Relaxed structures from a DFT study of SiPh(OMe)3 adsorbed on amorphous Si2N2O with 1.7 NH2, 3.4 OH and 3.4 NH per nm²

They can include metastable forms and reference structures, such as a clean host or a free molecule. Learned potentials proposed many of the starting structures, and made any amorphous part.

A slab (C9H38N38O21Si36), relaxed in r2SCAN+rVV10 with the first 43 atoms held:
142
Lattice="10.922 0 0 0.0679 10.7905 0 0 0 36" pbc="T T F"
H 0.708 9.594 5
H 10.115 7.177 5.79
N 0.896 10.101 5.853
H 7.609 5.787 5.981
H 4.85 7.588 6.139
H 3.106 3.447 6.18
H 0.412 4.178 6.151
H 6.426 8.573 6.28
H 3.903 5.499 6.486
H 7.761 3.693 6.649
O 9.733 1.228 6.785
H 4.053 0.94 6.923
N 7.094 8.241 6.956
Si 10.594 10.637 6.956
N 2.712 3.195 7.079
Si 4.576 6.609 7.206
Si 7.427 6.565 7.23
Si 10.137 7.73 7.165
N 9.49 9.339 7.226
N 7.232 0.273 7.261
Si 1.631 9.395 7.302
H 3.095 9.39 7.338
N 7.762 3.068 7.436
Si 1.142 3.917 7.402
H 6.286 0.528 7.525
Si 8.35 1.5 7.583
N 0.922 7.84 7.628
Si 3.59 1.934 7.909
Si 7.85 9.495 7.861
N 6.018 6.035 8.082
N 8.939 6.819 8.06
N 0.775 10.541 8.269
N 3.588 7.161 8.469
O 0.424 2.97 8.571
N 1.164 5.246 8.554
Si 1.85 6.815 8.665
O 4.874 2.335 8.835
O 2.588 1.441 9.069
Si 8.107 3.356 9.133
N 8.503 1.684 9.304
N 9.365 4.446 9.44
Si 9.002 6.091 9.548
Si 0.161 4.258 9.594
Si 1.461 0.438 9.606
N 7.654 9.656 9.61
Si 6.163 5.466 9.73
N 6.685 3.827 9.955
Si 3.831 7.172 10.189
Si 7.764 0.534 10.253
Si 5.566 2.562 10.29
O 10.337 6.603 10.294
N 2.1 7.252 10.348
O 2.452 10.032 10.268
N 7.524 6.309 10.393
O 4.796 5.888 10.499
N 0.434 1.041 10.877
N 6.26 1.1 10.961
O 4.376 8.37 11.148
Si 1.805 8.779 11.066
N 0.134 9.105 11.06
O 4.599 3.349 11.311
N 0.429 4.022 11.318
Si 7.957 9.206 11.319
N 8.797 10.726 11.534
Si 10.427 7.639 11.552
Si 10.466 10.611 11.666
Si 0.834 2.419 11.858
Si 8.012 6.413 12.036
N 8.829 7.917 11.976
N 2.447 2.225 12.343
Si 5.909 0.167 12.441
N 6.621 9.323 12.403
Si 3.685 3.361 12.616
Si 10.749 5.07 12.712
N 0.364 6.742 12.71
N 2.295 8.685 12.723
Si 3.972 8.975 12.665
N 8.987 5.147 12.751
N 4.295 10.683 12.763
O 3.198 4.812 13.121
O 10.881 2.151 13.238
N 6.894 6.457 13.309
O 10.738 10.463 13.29
Si 3.231 1.124 13.44
O 6.601 0.988 13.686
Si 6.439 8.096 13.71
O 6.757 3.715 13.831
Si 1.367 7.678 13.787
N 4.365 2.41 13.905
Si 7.704 5.037 13.977
N 4.769 8.211 13.95
N 0.627 4.562 14.146
Si 0.307 0.886 14.211
Si 6.028 2.355 14.364
H 4.238 7.489 14.432
N 1.984 0.707 14.549
Si 2.256 5.017 14.47
H 10.762 9.08 14.534
H 0.339 3.687 14.553
N 2.355 6.684 14.778
O 0.49 8.476 14.917
O 7.334 8.473 15.023
H 2.188 0.052 15.299
H 9.413 1.029 15.438
H 3.319 3.375 15.483
O 10.366 1.006 15.586
N 8.177 5.12 15.601
H 6.938 9.141 15.605
O 2.831 4.174 15.741
H 2.319 6.954 15.754
H 8.879 5.795 15.87
N 6.405 2.198 16.026
H 8.288 4.25 16.103
H 6.209 1.295 16.445
H 4.836 5.866 16.597
H 6.371 6.764 16.567
H 6.122 2.938 16.655
C 5.444 6.607 17.118
O 4.684 7.814 17.2
O 6.459 9.923 17.255
H 8.207 0.067 17.436
H 8.353 9.081 17.423
H 2.279 8.723 17.541
H 0.317 10.207 17.611
C 2.415 9.782 17.728
C 7.793 9.945 17.788
C 1.306 10.616 17.78
Si 5.167 9.171 17.949
C 3.708 10.295 17.902
C 1.402 1.189 17.994
H 0.538 1.841 17.993
C 3.782 0.878 18.134
H 5.684 6.23 18.118
C 2.675 1.717 18.172
H 4.771 1.298 18.288
H 2.803 2.783 18.319
H 7.772 9.936 18.877
O 5.683 8.844 19.469
H 4.348 7.351 20.056
C 4.809 8.27 20.433
H 4.017 8.972 20.707
H 5.395 8.032 21.32

A slab (C9H38N38O21Si36), relaxed in r2SCAN+rVV10 with the first 43 atoms held:
142
Lattice="10.922 0 0 0.0679 10.7905 0 0 0 36" pbc="T T F"
H 0.708 9.594 5
H 10.115 7.177 5.79
N 0.896 10.101 5.853
H 7.609 5.787 5.981
H 4.85 7.588 6.139
H 3.106 3.447 6.18
H 0.412 4.178 6.151
H 6.426 8.573 6.28
H 3.903 5.499 6.486
H 7.761 3.693 6.649
O 9.733 1.228 6.785
H 4.053 0.94 6.923
N 7.094 8.241 6.956
Si 10.594 10.637 6.956
N 2.712 3.195 7.079
Si 4.576 6.609 7.206
Si 7.427 6.565 7.23
Si 10.137 7.73 7.165
N 9.49 9.339 7.226
N 7.232 0.273 7.261
Si 1.631 9.395 7.302
H 3.095 9.39 7.338
N 7.762 3.068 7.436
Si 1.142 3.917 7.402
H 6.286 0.528 7.525
Si 8.35 1.5 7.583
N 0.922 7.84 7.628
Si 3.59 1.934 7.909
Si 7.85 9.495 7.861
N 6.018 6.035 8.082
N 8.939 6.819 8.06
N 0.775 10.541 8.269
N 3.588 7.161 8.469
O 0.424 2.97 8.571
N 1.164 5.246 8.554
Si 1.85 6.815 8.665
O 4.874 2.335 8.835
O 2.588 1.441 9.069
Si 8.107 3.356 9.133
N 8.503 1.684 9.304
N 9.365 4.446 9.44
Si 9.002 6.091 9.548
Si 0.161 4.258 9.594
Si 1.46 0.438 9.606
N 7.654 9.657 9.61
Si 6.164 5.467 9.731
N 6.686 3.827 9.955
Si 3.831 7.173 10.189
Si 7.765 0.535 10.254
Si 5.566 2.563 10.29
O 10.337 6.603 10.294
N 2.101 7.253 10.348
O 2.452 10.033 10.268
N 7.524 6.31 10.393
O 4.796 5.889 10.5
N 0.433 1.042 10.878
N 6.261 1.101 10.962
O 4.377 8.37 11.148
Si 1.806 8.78 11.066
N 0.135 9.105 11.06
O 4.597 3.351 11.307
N 0.428 4.022 11.319
Si 7.957 9.207 11.319
N 8.797 10.727 11.535
Si 10.427 7.639 11.551
Si 10.466 10.611 11.667
Si 0.833 2.419 11.86
Si 8.013 6.414 12.036
N 8.829 7.918 11.975
N 2.446 2.226 12.341
Si 5.911 0.169 12.441
N 6.621 9.324 12.403
Si 3.683 3.363 12.612
Si 10.75 5.071 12.712
N 0.364 6.743 12.709
N 2.297 8.685 12.723
Si 3.974 8.975 12.665
N 8.988 5.149 12.751
N 4.296 10.684 12.761
O 3.197 4.815 13.118
O 10.883 2.15 13.242
N 6.895 6.459 13.31
O 10.739 10.462 13.291
Si 3.232 1.125 13.436
O 6.601 0.99 13.688
Si 6.441 8.098 13.71
O 6.757 3.716 13.823
Si 1.368 7.678 13.786
N 4.366 2.412 13.899
Si 7.705 5.036 13.976
N 4.771 8.213 13.952
N 0.628 4.563 14.145
Si 0.311 0.884 14.213
Si 6.027 2.359 14.361
H 4.24 7.493 14.436
N 1.989 0.706 14.546
Si 2.257 5.018 14.468
H 10.764 9.08 14.532
H 0.339 3.689 14.554
N 2.356 6.685 14.779
O 0.492 8.477 14.916
O 7.341 8.479 15.018
H 2.195 0.055 15.299
H 9.428 0.988 15.463
H 3.323 3.377 15.479
O 10.383 0.994 15.596
N 8.178 5.11 15.599
H 6.953 9.15 15.602
O 2.834 4.175 15.738
H 2.297 6.947 15.757
H 8.884 5.776 15.875
N 6.394 2.214 16.026
H 8.268 4.239 16.103
H 6.189 1.314 16.446
H 6.095 2.957 16.644
H 4.875 5.905 16.641
H 6.412 6.796 16.576
C 5.499 6.643 17.149
O 4.745 7.852 17.249
H 8.503 9.38 17.198
O 6.514 9.96 17.239
H 8.128 0.301 17.577
H 2.355 8.764 17.55
H 0.391 10.247 17.607
C 2.487 9.821 17.75
C 7.855 10.068 17.744
C 1.377 10.654 17.791
C 3.778 10.331 17.947
C 1.471 1.226 18.017
H 0.607 1.879 18.006
Si 5.244 9.215 17.978
H 5.759 6.264 18.143
C 3.847 0.912 18.196
C 2.741 1.752 18.222
H 4.834 1.33 18.37
H 2.866 2.816 18.381
H 7.887 9.84 18.808
O 5.796 8.906 19.488
H 4.496 7.396 20.105
C 4.955 8.319 20.472
H 4.161 9.01 20.769
H 5.567 8.086 21.343

A slab (C9H38N38O21Si36), relaxed in r2SCAN+rVV10 with the first 43 atoms held:
142
Lattice="10.922 0 0 0.0679 10.7905 0 0 0 36" pbc="T T F"
H 0.708 9.594 5
H 10.115 7.177 5.79
N 0.896 10.101 5.853
H 7.609 5.787 5.981
H 4.85 7.588 6.139
H 3.106 3.447 6.18
H 0.412 4.178 6.151
H 6.426 8.573 6.28
H 3.903 5.499 6.486
H 7.761 3.693 6.649
O 9.733 1.228 6.785
H 4.053 0.94 6.923
N 7.094 8.241 6.956
Si 10.594 10.637 6.956
N 2.712 3.195 7.079
Si 4.576 6.609 7.206
Si 7.427 6.565 7.23
Si 10.137 7.73 7.165
N 9.49 9.339 7.226
N 7.232 0.273 7.261
Si 1.631 9.395 7.302
H 3.095 9.39 7.338
N 7.762 3.068 7.436
Si 1.142 3.917 7.402
H 6.286 0.528 7.525
Si 8.35 1.5 7.583
N 0.922 7.84 7.628
Si 3.59 1.934 7.909
Si 7.85 9.495 7.861
N 6.018 6.035 8.082
N 8.939 6.819 8.06
N 0.775 10.541 8.269
N 3.588 7.161 8.469
O 0.424 2.97 8.571
N 1.164 5.246 8.554
Si 1.85 6.815 8.665
O 4.874 2.335 8.835
O 2.588 1.441 9.069
Si 8.107 3.356 9.133
N 8.503 1.684 9.304
N 9.365 4.446 9.44
Si 9.002 6.091 9.548
Si 0.161 4.258 9.594
Si 1.459 0.439 9.607
N 7.656 9.654 9.611
Si 6.164 5.468 9.732
N 6.687 3.829 9.955
Si 3.832 7.175 10.188
Si 7.765 0.534 10.253
Si 5.568 2.564 10.289
O 10.335 6.614 10.287
N 2.101 7.258 10.346
O 2.45 10.035 10.269
N 7.525 6.313 10.397
O 4.796 5.891 10.5
N 0.429 1.039 10.881
N 6.263 1.101 10.962
O 4.385 8.372 11.144
Si 1.808 8.782 11.07
N 0.136 9.109 11.086
O 4.599 3.355 11.303
N 0.426 4.02 11.316
Si 7.961 9.205 11.321
N 8.795 10.726 11.535
Si 10.433 7.634 11.556
Si 10.463 10.617 11.68
Si 0.834 2.419 11.855
Si 8.014 6.416 12.04
N 8.835 7.918 11.988
N 2.451 2.216 12.318
Si 5.92 0.171 12.447
N 6.632 9.326 12.414
Si 3.675 3.362 12.601
Si 10.75 5.064 12.712
N 0.376 6.726 12.696
N 2.304 8.682 12.721
Si 3.978 8.973 12.662
N 8.987 5.148 12.754
N 4.308 10.679 12.761
O 3.179 4.806 13.11
O 10.89 2.163 13.242
N 6.903 6.467 13.32
O 10.707 10.496 13.317
Si 3.235 1.119 13.42
O 6.604 1.005 13.687
Si 6.436 8.105 13.719
O 6.733 3.727 13.802
Si 1.373 7.664 13.78
N 4.357 2.412 13.89
Si 7.701 5.029 13.973
N 4.767 8.198 13.951
Si 0.332 0.911 14.224
N 0.618 4.562 14.151
Si 6.015 2.369 14.35
H 4.24 7.43 14.363
H 10.871 9.189 14.399
N 2.002 0.695 14.526
Si 2.249 5.014 14.474
H 0.318 3.702 14.579
N 2.347 6.675 14.773
O 0.453 8.488 14.846
H 8.163 8.42 15.135
O 7.214 8.568 15.087
H 2.213 0.069 15.305
H 3.364 3.384 15.41
H 9.52 1.019 15.601
O 10.482 1.043 15.648
N 8.167 5.072 15.597
O 2.837 4.142 15.718
H 2.442 6.99 15.737
H 8.933 5.66 15.894
N 6.361 2.255 16.025
H 8.146 4.201 16.109
H 6.216 1.353 16.458
H 6.025 2.985 16.637
H 5.036 8.713 16.671
H 5.03 6.954 16.872
O 2.622 10.438 17.23
H 3.279 1.566 17.291
C 4.693 7.896 17.306
O 3.264 7.862 17.37
H 1.525 1.426 17.485
H 8.367 9.575 17.702
C 2.484 0.977 17.751
C 9.187 8.876 17.831
H 10.69 10.397 17.792
H 7.902 7.153 17.856
C 8.922 7.513 17.92
C 10.497 9.335 17.892
C 0.644 8.442 18.026
H 9.772 5.55 18.148
C 9.973 6.614 18.07
C 0.361 7.074 18.115
Si 2.384 9.053 18.06
H 1.173 6.359 18.201
H 5.119 8.002 18.308
H 2.613 0.978 18.834
O 2.912 9.378 19.575
H 3.342 7.527 20.429
C 2.775 8.441 20.634
H 1.726 8.174 20.792
H 3.165 8.899 21.543

A slab (C9H38N38O21Si36), relaxed in r2SCAN+rVV10 with the first 43 atoms held:
142
Lattice="10.922 0 0 0.0679 10.7905 0 0 0 36" pbc="T T F"
H 0.708 9.594 5
H 10.115 7.177 5.79
N 0.896 10.101 5.853
H 7.609 5.787 5.981
H 4.85 7.588 6.139
H 3.106 3.447 6.18
H 0.412 4.178 6.151
H 6.426 8.573 6.28
H 3.903 5.499 6.486
H 7.761 3.693 6.649
O 9.733 1.228 6.785
H 4.053 0.94 6.923
N 7.094 8.241 6.956
Si 10.594 10.637 6.956
N 2.712 3.195 7.079
Si 4.576 6.609 7.206
Si 7.427 6.565 7.23
Si 10.137 7.73 7.165
N 9.49 9.339 7.226
N 7.232 0.273 7.261
Si 1.631 9.395 7.302
H 3.095 9.39 7.338
N 7.762 3.068 7.436
Si 1.142 3.917 7.402
H 6.286 0.528 7.525
Si 8.35 1.5 7.583
N 0.922 7.84 7.628
Si 3.59 1.934 7.909
Si 7.85 9.495 7.861
N 6.018 6.035 8.082
N 8.939 6.819 8.06
N 0.775 10.541 8.269
N 3.588 7.161 8.469
O 0.424 2.97 8.571
N 1.164 5.246 8.554
Si 1.85 6.815 8.665
O 4.874 2.335 8.835
O 2.588 1.441 9.069
Si 8.107 3.356 9.133
N 8.503 1.684 9.304
N 9.365 4.446 9.44
Si 9.002 6.091 9.548
Si 0.161 4.258 9.594
Si 1.46 0.438 9.608
N 7.65 9.657 9.607
Si 6.163 5.465 9.729
N 6.685 3.827 9.954
Si 7.761 0.537 10.249
Si 3.834 7.168 10.188
Si 5.566 2.565 10.291
O 10.338 6.602 10.292
N 2.103 7.252 10.348
O 2.454 10.034 10.271
N 7.523 6.308 10.391
O 4.793 5.88 10.496
N 0.433 1.038 10.885
N 6.261 1.105 10.958
O 4.391 8.361 11.145
Si 1.812 8.778 11.067
N 0.141 9.104 11.067
O 4.598 3.348 11.315
N 0.419 4.016 11.324
Si 7.956 9.213 11.316
Si 10.426 7.64 11.549
N 8.797 10.73 11.526
Si 10.463 10.608 11.668
Si 0.828 2.413 11.87
Si 8.001 6.422 12.036
N 8.827 7.92 11.966
N 2.445 2.225 12.338
N 6.626 9.345 12.402
Si 5.922 0.191 12.45
Si 3.678 3.361 12.617
Si 10.742 5.072 12.709
N 0.364 6.74 12.702
N 2.317 8.67 12.721
Si 3.996 8.97 12.662
N 8.985 5.16 12.76
N 4.309 10.679 12.758
O 3.179 4.811 13.12
O 10.898 2.138 13.267
N 6.873 6.471 13.297
O 10.712 10.453 13.296
Si 3.235 1.115 13.417
O 6.589 1.043 13.682
Si 6.468 8.127 13.704
O 6.73 3.755 13.783
Si 1.381 7.662 13.772
N 4.345 2.408 13.91
Si 7.703 5.05 13.97
N 4.787 8.21 13.962
Si 0.318 0.858 14.219
N 0.599 4.567 14.154
Si 6.009 2.41 14.368
H 4.282 7.424 14.365
N 2 0.631 14.507
Si 2.236 4.996 14.471
H 10.793 9.088 14.488
H 0.3 3.696 14.563
N 2.348 6.667 14.788
O 0.508 8.481 14.894
O 7.393 8.673 14.922
H 2.233 10.599 15.078
H 3.394 3.404 15.457
H 9.51 0.856 15.589
O 10.47 0.925 15.645
N 8.272 5.097 15.569
H 7.705 8.096 15.637
O 2.791 4.12 15.723
H 9.138 5.599 15.718
H 2.192 6.909 15.76
N 6.259 2.468 16.047
H 7.603 5.367 16.284
H 5.175 9.128 16.342
H 7.075 2.965 16.376
H 3.744 0.382 16.531
H 6.022 1.693 16.648
H 4.654 5.139 17.018
H 10.015 8.814 16.959
C 5.132 9.652 17.292
C 4.295 0.016 17.39
O 6.173 6.469 17.376
O 8.264 7.843 17.386
H 8.668 9.886 17.408
C 9.162 8.934 17.623
C 4.892 5.934 17.721
H 4.124 6.712 17.654
Si 6.882 7.653 18.255
C 5.851 9.179 18.4
C 4.237 0.722 18.588
H 3.64 1.625 18.652
H 4.899 5.529 18.737
H 9.503 8.934 18.662
H 8.978 6.107 19.488
C 5.776 9.898 19.6
C 4.946 0.266 19.693
H 7.527 5.13 19.797
O 7.216 7.188 19.781
C 8.043 6.06 20.053
H 6.318 9.542 20.47
H 4.901 0.811 20.629
H 8.27 6.056 21.118

The free adsorbate (C9H14O3Si), relaxed in r2SCAN+rVV10:
27
C9H14O3Si
Si 0.641 -0.328 -0.189
C -2.125 0.251 -0.468
C -3.24 1.081 -0.455
C -3.089 2.443 -0.223
C -1.822 2.974 -0.007
C -0.711 2.141 -0.018
C -0.842 0.767 -0.25
H -2.247 -0.809 -0.661
H -4.226 0.667 -0.629
H -3.957 3.091 -0.216
H -1.702 4.036 0.167
H 0.275 2.565 0.143
C 0.292 -1.318 2.271
O 1.14 -0.669 1.336
H -0.593 -0.712 2.487
H -0.036 -2.294 1.899
H 0.853 -1.464 3.194
C 1.104 -2.791 -1.123
O 0.201 -1.711 -0.941
H 0.529 -3.678 -1.388
H 1.672 -2.999 -0.21
H 1.806 -2.573 -1.933
C 3.271 0.255 -0.537
O 1.905 0.421 -0.882
H 3.834 1.068 -0.994
H 3.411 0.282 0.546
H 3.658 -0.695 -0.918
